Relaxed structures: Fm-3m Au(100) on C2/c Y2GeO5(10-1)

10 cells of Au(100) on 1 of Y2GeO5(10-1), with [01-3] along [010]; the film is strained by +4.7% and −0.9% in the plane and −3.2% along its normal. The learned potential PET-MAD placed the film on the substrate, for up to three pairs of terminations. DFT then relaxed up to 6 Å on each side of the interface, with the rest of the substrate held and the rest of the film rigid, and the same atoms of each slab alone.

The interface (Au60Ge16O80Y32), relaxed in r2SCAN+rVV10:
188
Lattice="6.8037 0 0 0 12.8791 0 0 0 44.8" pbc="T T F"
O 2.932 2.846 6.582
O 0.496 9.282 6.555
O 1.792 0.033 6.727
O 1.625 6.472 6.731
Y 1.597 4.401 7.322
Y 1.815 10.84 7.318
Ge 2.561 1.393 7.463
Ge 0.846 7.834 7.45
O 6.31 4.007 7.614
O 3.904 10.444 7.614
O 3.957 0.903 8.44
Y 5.953 1.99 8.421
O 6.247 7.343 8.419
Y 4.247 8.424 8.424
O 1.402 2.131 8.637
O 1.993 8.574 8.636
O 3.882 6.21 9.021
O 6.325 12.652 9.019
Y 5.905 5.278 9.385
Y 4.305 11.715 9.389
O 1.364 4.984 9.514
O 2.041 11.423 9.512
O 6.061 3.072 10.255
Ge 2.774 5.736 10.283
O 4.143 9.51 10.257
Ge 0.631 12.177 10.28
Y 1.656 2.794 10.79
Y 1.745 9.236 10.79
O 3.406 4.281 11.01
O 6.797 10.722 11.004
O 1.04 0.608 11.322
O 2.367 7.05 11.322
O 5.775 5.589 11.68
O 4.434 12.028 11.681
O 3.413 1.901 12.026
O 6.792 8.34 12.026
Y 5.154 3.386 12.235
Y 5.051 9.826 12.235
O 0.671 3.065 12.72
O 2.731 9.505 12.72
Ge 4.049 0.446 12.768
Ge 6.157 6.886 12.768
Y 0.891 0.911 13.539
Y 2.511 7.351 13.539
O 5.436 1.171 13.599
O 4.769 7.611 13.599
O 0.49 6.391 14.001
O 2.912 12.831 14.001
O 2.912 5.19 14.109
O 0.49 11.629 14.109
O 5.436 3.97 14.51
O 4.769 10.41 14.51
Y 0.891 4.23 14.571
Y 2.511 10.67 14.571
Ge 4.049 4.696 15.342
Ge 6.157 11.135 15.342
O 0.671 2.077 15.39
O 2.731 8.516 15.39
Y 5.154 1.756 15.875
Y 5.051 8.195 15.875
O 3.413 3.241 16.083
O 6.792 9.681 16.083
O 4.457 6.013 16.392
O 5.749 12.452 16.392
O 1.055 4.54 16.819
O 2.347 10.98 16.819
O 3.39 0.872 17.128
O 0.011 7.312 17.128
Y 1.649 2.358 17.337
Y 1.752 8.797 17.337
O 6.133 2.037 17.822
O 4.072 8.476 17.822
Ge 0.647 5.857 17.87
Ge 2.755 12.297 17.87
Y 4.293 6.323 18.641
Y 5.913 12.762 18.641
O 1.368 0.143 18.701
O 2.034 6.583 18.701
O 6.314 5.363 19.103
O 3.892 11.803 19.103
O 3.892 4.162 19.211
O 6.314 10.601 19.211
O 1.368 2.942 19.612
O 2.034 9.382 19.612
Y 5.913 3.202 19.673
Y 4.293 9.641 19.673
Ge 2.755 3.667 20.444
Ge 0.647 10.107 20.444
O 6.133 1.048 20.492
O 4.072 7.488 20.492
Y 1.649 0.727 20.977
Y 1.752 7.167 20.977
O 3.413 2.198 21.142
O 6.788 8.634 21.132
O 2.364 4.989 21.486
O 1.036 11.423 21.499
O 5.785 3.503 21.912
O 4.422 9.943 21.916
O 0.073 6.264 22.309
O 3.336 12.71 22.295
Y 5.158 1.318 22.418
Y 5.048 7.748 22.41
O 0.745 1.065 22.968
Ge 6.17 4.802 22.98
O 2.66 7.512 22.958
Ge 4.026 11.245 22.975
Y 2.417 5.339 23.748
O 4.736 5.603 23.652
O 5.459 12.051 23.656
Y 0.963 11.781 23.766
O 2.927 3.219 24.201
O 0.481 9.643 24.183
O 0.429 4.312 24.287
O 2.964 10.768 24.288
O 5.494 1.918 24.633
O 4.718 8.325 24.622
Y 0.998 2.097 24.866
Y 2.405 8.521 24.866
Ge 4.114 2.729 25.389
Ge 6.102 9.135 25.366
O 0.465 0.056 25.606
O 2.9 6.467 25.576
Y 5.017 6.227 25.828
Y 5.135 12.654 25.825
O 0.143 7.69 25.942
O 3.302 1.28 25.989
O 5.466 10.506 26.211
O 4.695 4.103 26.278
Au 0.414 0.431 28.188
Au 1.71 2.95 28.197
Au 2.771 5.582 28.194
Au 5.926 4.089 28.258
Au 0.193 6.859 28.279
Au 4.287 8.053 28.309
Au 1.786 9.396 28.265
Au 4.457 1.511 28.397
Au 5.916 10.639 28.412
Au 3.022 11.914 28.361
Au 3.689 3.609 30.153
Au 0.925 4.868 30.231
Au 5.011 6.083 30.172
Au 2.34 1.027 30.27
Au 6.454 2.227 30.269
Au 2.285 7.429 30.288
Au 6.423 8.693 30.316
Au 3.738 9.991 30.319
Au 0.999 11.314 30.305
Au 5.114 12.526 30.317
Au 4.36 1.648 32.239
Au 1.65 2.944 32.247
Au 5.712 4.189 32.223
Au 3.003 5.473 32.228
Au 0.306 0.356 32.288
Au 0.265 6.755 32.272
Au 4.369 8.018 32.254
Au 1.669 9.35 32.276
Au 5.743 10.626 32.297
Au 3.009 11.949 32.262
Au 2.327 0.979 34.245
Au 6.409 2.267 34.245
Au 3.688 3.554 34.245
Au 0.966 4.842 34.245
Au 5.048 6.13 34.245
Au 2.327 7.418 34.245
Au 6.409 8.706 34.245
Au 3.688 9.994 34.245
Au 0.966 11.282 34.245
Au 5.048 12.57 34.245
Au 0.28 0.329 36.253
Au 4.362 1.617 36.253
Au 1.641 2.905 36.253
Au 5.723 4.193 36.253
Au 3.002 5.481 36.253
Au 0.28 6.769 36.253
Au 4.362 8.057 36.253
Au 1.641 9.345 36.253
Au 5.723 10.633 36.253
Au 3.002 11.921 36.253
Au 2.323 0.974 38.221
Au 6.405 2.262 38.221
Au 3.684 3.55 38.221
Au 0.962 4.838 38.221
Au 5.045 6.126 38.221
Au 2.323 7.414 38.221
Au 6.405 8.702 38.221
Au 3.684 9.99 38.221
Au 0.962 11.278 38.221
Au 5.045 12.565 38.221

The strained slab of Fm-3m Au(100) alone (Au60), relaxed in r2SCAN+rVV10:
60
Lattice="6.8037 0 0 0 12.8791 0 0 0 23.04" pbc="T T F"
Au 0.281 0.342 6.579
Au 4.362 1.628 6.579
Au 1.641 2.917 6.58
Au 5.724 4.202 6.579
Au 2.998 5.495 6.579
Au 0.28 6.78 6.579
Au 4.362 8.071 6.579
Au 1.639 9.358 6.578
Au 5.723 10.645 6.578
Au 3 11.934 6.579
Au 2.32 0.985 8.535
Au 6.401 2.272 8.535
Au 3.68 3.562 8.533
Au 0.958 4.848 8.535
Au 5.041 6.136 8.531
Au 2.32 7.426 8.534
Au 6.402 8.712 8.533
Au 3.679 10.001 8.534
Au 0.958 11.288 8.535
Au 5.041 12.575 8.534
Au 0.277 0.341 10.529
Au 4.36 1.629 10.528
Au 1.638 2.917 10.529
Au 5.72 4.205 10.528
Au 2.999 5.493 10.528
Au 0.277 6.781 10.528
Au 4.361 8.068 10.528
Au 1.639 9.356 10.529
Au 5.72 10.643 10.528
Au 2.999 11.932 10.529
Au 2.318 0.985 12.519
Au 6.4 2.273 12.519
Au 3.679 3.561 12.519
Au 0.957 4.849 12.519
Au 5.039 6.137 12.519
Au 2.318 7.424 12.519
Au 6.4 8.712 12.519
Au 3.679 10 12.519
Au 0.957 11.288 12.519
Au 5.039 12.576 12.519
Au 0.271 0.336 14.526
Au 4.354 1.624 14.526
Au 1.632 2.911 14.526
Au 5.714 4.199 14.526
Au 2.993 5.487 14.526
Au 0.271 6.775 14.526
Au 4.354 8.063 14.526
Au 1.632 9.351 14.526
Au 5.714 10.639 14.526
Au 2.993 11.927 14.526
Au 2.314 0.981 16.494
Au 6.396 2.268 16.494
Au 3.675 3.556 16.494
Au 0.954 4.844 16.494
Au 5.036 6.132 16.494
Au 2.314 7.42 16.494
Au 6.396 8.708 16.494
Au 3.675 9.996 16.494
Au 0.954 11.284 16.494
Au 5.036 12.572 16.494
